Relaxed structures from a DFT study of a free-standing (001) film of 2 cation layers cut from polar orthorhombic (Pca21) ZrO2; polar axis c, 1×2 cell, with 1 × (O²⁻ added on the positive face and O²⁻ taken off on the negative face) per 53 Å² cell, faces named by its polarization as cut

They can include metastable forms, forms that only their symmetry keeps from distorting, and reference structures, such as a clean host or a free molecule. Many lattices were held, and may come from another functional. Learned potentials proposed many of the starting structures, and made any amorphous part.

A film (16 O and 8 Zr atoms), relaxed in r2SCAN+rVV10:
24
Lattice="5.0622 0 0 0 10.5463 0 0 0 19.5" pbc="T T F"
O 4.745 6.488 7.015
O 4.944 3.564 7.13
O 2.516 1.242 7.379
Zr 0.635 5.078 8.151
Zr 4.003 7.817 8.17
O 0.57 9.002 8.224
Zr 3.691 2.624 8.309
Zr 1.517 0.228 8.688
O 2.343 4.126 8.754
O 2.287 6.68 8.767
O 4.865 1.139 9.117
O 2.936 9.362 9.519
O 4.739 4.159 9.673
O 4.819 6.775 9.705
O 2.484 1.57 10.049
Zr 1.417 7.998 10.257
Zr 3.162 5.29 10.354
Zr 4.05 0.32 10.997
O 0.551 9.638 10.981
O 2.47 6.9 11.418
O 2.507 4.072 11.732
O 4.992 1.906 11.779
Zr 1.818 2.224 11.858
O 2.767 0.617 12.485

A film (16 O and 8 Zr atoms), relaxed in r2SCAN+rVV10:
24
Lattice="5.0622 0 0 0 10.5463 0 0 0 19.8" pbc="T T F"
O 4.608 3.804 7.001
O 2.675 1.095 7.264
O 0.473 9.22 7.745
Zr 0.396 5.078 8.11
Zr 3.589 2.512 8.235
O 3.962 6.431 8.31
Zr 1.602 0.107 8.587
O 2.121 4.125 8.648
O 0.173 1.598 8.952
Zr 4.632 8.179 9.104
O 2.934 9.23 9.381
O 4.615 4.153 9.725
O 1.28 6.779 9.7
O 2.574 1.656 9.895
Zr 2.928 5.494 10.14
O 0.562 9.639 10.398
Zr 1.071 2.768 10.6
O 3.69 7.154 11.013
Zr 2.131 8.447 11.264
O 2.069 4.305 11.404
O 0.425 1.678 12.082
O 3.092 9.967 12.11
Zr 4.965 10.316 12.209
O 0.873 8.709 12.799
